Relaxed point defects in Fe3Co4Si (I4/mmm)

Each is one defect in a periodic cell, named by the atoms that it adds and removes. Nearby atoms may have rearranged, and its site needn't be the most stable one. Unless it was free, the lattice is the bulk crystal's, which may come from another functional.

One interstitial H atom (Co20Fe15HSi5, net moment 77.6 μB), relaxed in r2SCAN with the lattice free:
41
Lattice="5.9706 -1.9902 -5.6952 1.9902 5.9707 -5.6952 1.9902 5.9706 5.6953" pbc="T T T"
Co 6.001 3.978 -7.091
Co 7.981 5.955 -7.113
Fe 5.968 1.987 -5.653
Si 4.016 3.981 -5.711
Fe 5.995 5.969 -5.686
Si 7.973 7.957 -5.711
Co 2.014 3.979 -4.461
Co 5.99 -0.013 -4.259
Co 3.991 1.988 -4.272
Co 5.981 3.982 -4.259
Co 4.004 5.963 -4.28
Co 7.986 5.975 -4.28
Co 6.009 7.956 -4.259
Co 7.999 9.949 -4.272
Fe 4.004 -0.002 -2.863
Fe 3.976 3.976 -2.862
Fe 4.002 7.947 -2.868
Fe 8.014 7.962 -2.862
Fe 2.012 2.017 -2.814
Fe 5.983 1.991 -2.809
H 2.014 3.979 -2.838
Fe 2.017 5.94 -2.814
Fe 5.995 5.969 -2.813
Fe 6.007 9.947 -2.809
Co 2.018 0.012 -1.417
Co 3.998 1.989 -1.396
Co 5.984 3.983 -1.417
Co 4.005 5.955 -1.404
Co 7.985 5.983 -1.404
Co 6.006 7.954 -1.417
Co 4.004 9.949 -1.436
Co 2.014 3.979 -1.215
Fe 0.022 0.025 -0.023
Si 2.017 1.977 0.035
Fe 4.031 3.98 0.042
Si 2.012 5.98 0.035
Si 5.995 5.969 0.01
Fe 4.006 7.933 -0.023
Co 4.009 5.98 1.436
Co 2.014 3.979 1.455
Fe 2.016 5.981 2.828

One Co vacancy (Co35Fe27Si9, net moment 138.9 μB), relaxed in r2SCAN:
71
Lattice="-5.9922 -5.9922 -5.6316 -5.9922 5.9922 -5.6316 5.9922 5.9922 -5.6316" pbc="T T T"
Fe -3.995 3.995 -14.108
Co -7.996 1.997 -12.659
Co -3.988 1.997 -12.659
Co -5.992 4.001 -12.675
Co -1.994 3.989 -12.658
Co -4 5.997 -12.675
Co -2.01 7.99 -12.675
Si -5.992 1.997 -11.264
Fe -7.982 3.999 -11.269
Fe -4.002 3.999 -11.269
Si -1.999 5.992 -11.267
Fe -3.994 7.99 -11.272
Fe 0 0.093 -11.208
Si -1.957 1.997 -11.235
Fe 0 3.902 -11.208
Co -9.973 -0.014 -9.865
Co -5.992 0 -9.861
Co -2.011 -0.014 -9.865
Co -7.997 1.997 -9.864
Co -3.987 1.997 -9.864
Co -5.992 3.994 -9.861
Co -2.011 4.009 -9.865
Co -3.999 5.994 -9.865
Co 0 5.984 -9.869
Co -1.997 7.99 -9.867
Co 0 9.995 -9.869
Fe -5.992 -1.996 -8.472
Fe -1.998 -1.997 -8.476
Fe 0 0.041 -8.454
Fe -5.992 1.997 -8.473
Fe -1.923 1.997 -8.537
Fe 1.923 1.997 -8.537
Fe 0 3.954 -8.454
Fe -5.992 5.991 -8.472
Fe -1.998 5.992 -8.476
Fe 1.998 5.992 -8.476
Fe -7.989 0 -8.414
Fe -3.995 0 -8.414
Fe -3.995 3.995 -8.414
Fe -3.991 7.99 -8.422
Fe 0 7.99 -8.425
Co -5.992 -3.995 -7.056
Co -3.998 -2.004 -7.026
Co -5.992 -0.019 -7.02
Co -1.992 0.005 -7.043
Co -3.982 1.997 -7.044
Co 0 1.997 -7.021
Co -5.992 4.014 -7.02
Co -1.992 3.99 -7.043
Co 1.992 3.99 -7.043
Co -3.998 5.998 -7.026
Co 0 5.986 -7.044
Co 3.998 5.998 -7.026
Si -4.035 -3.995 -5.604
Si -3.993 0 -5.636
Si 0 0.002 -5.636
Fe -5.992 1.997 -5.638
Fe -1.999 1.997 -5.641
Si -3.993 3.995 -5.636
Si 0 3.993 -5.636
Si 3.993 3.995 -5.636
Fe -1.99 5.988 -5.638
Fe 1.99 5.988 -5.638
Co -3.981 -1.984 -4.234
Co -1.994 0.002 -4.233
Co -3.995 1.997 -4.235
Co 0 1.997 -4.232
Co -1.994 3.993 -4.233
Co 1.994 3.993 -4.233
Fe -1.997 -1.997 -2.782
Fe -2.001 1.997 -2.791

One Fe vacancy (Co36Fe26Si9, net moment 135.2 μB), relaxed in r2SCAN:
71
Lattice="-5.9922 -5.9922 -5.6316 -5.9922 5.9922 -5.6316 5.9922 5.9922 -5.6316" pbc="T T T"
Fe -4.003 4.003 -14.124
Co -7.988 2.003 -12.663
Co -3.996 2.003 -12.663
Co -5.992 3.998 -12.663
Co -2.003 3.996 -12.663
Co -3.998 5.992 -12.663
Co -2.003 7.988 -12.663
Si -5.992 1.997 -11.263
Si -1.97 1.97 -11.263
Fe -3.995 3.995 -11.263
Si -1.997 5.992 -11.263
Co -9.976 0 -9.853
Co -5.992 0 -9.862
Co -2.008 0 -9.853
Co -7.988 2.003 -9.863
Co -3.996 2.003 -9.863
Co 0 2.008 -9.853
Co -5.992 3.998 -9.863
Co -2.003 3.996 -9.863
Co -3.998 5.992 -9.863
Co 0 5.992 -9.862
Co -2.003 7.988 -9.863
Co 0 9.976 -9.853
Fe -5.992 -2.008 -8.469
Fe -1.989 -1.989 -8.492
Fe 0 0 -8.46
Fe -5.992 2.008 -8.469
Fe -1.989 1.989 -8.492
Fe 1.989 1.989 -8.492
Fe -2.008 5.992 -8.469
Fe 2.008 5.992 -8.469
Fe -8 0 -8.426
Fe -3.985 0 -8.426
Fe -4.003 4.003 -8.403
Fe 0 3.985 -8.426
Fe 0 8 -8.426
Co -5.992 -3.984 -7.041
Co -3.989 -1.996 -7.032
Co -5.992 0 -7.033
Co -1.994 0 -7.032
Co -3.989 1.996 -7.032
Co 0 1.994 -7.032
Co -5.992 3.984 -7.041
Co -1.996 3.989 -7.032
Co 1.996 3.989 -7.032
Co -3.984 5.992 -7.041
Co 0 5.992 -7.033
Co 3.984 5.992 -7.041
Si -4.022 -4.022 -5.632
Fe -5.992 -2.015 -5.632
Fe -1.997 -1.997 -5.632
Si -3.995 0 -5.632
Si 0 0 -5.632
Fe -5.992 2.015 -5.632
Fe -1.997 1.997 -5.632
Fe 1.997 1.997 -5.632
Si -4.022 4.022 -5.632
Si 0 3.995 -5.632
Si 4.022 4.022 -5.632
Fe -2.015 5.992 -5.632
Fe 2.015 5.992 -5.632
Co -3.989 -1.996 -4.231
Co -1.994 0 -4.231
Co -3.989 1.996 -4.231
Co 0 1.994 -4.231
Co -1.996 3.989 -4.231
Co 1.996 3.989 -4.231
Fe -1.989 -1.989 -2.771
Fe 0 0 -2.803
Fe -1.989 1.989 -2.771
Fe 1.989 1.989 -2.771
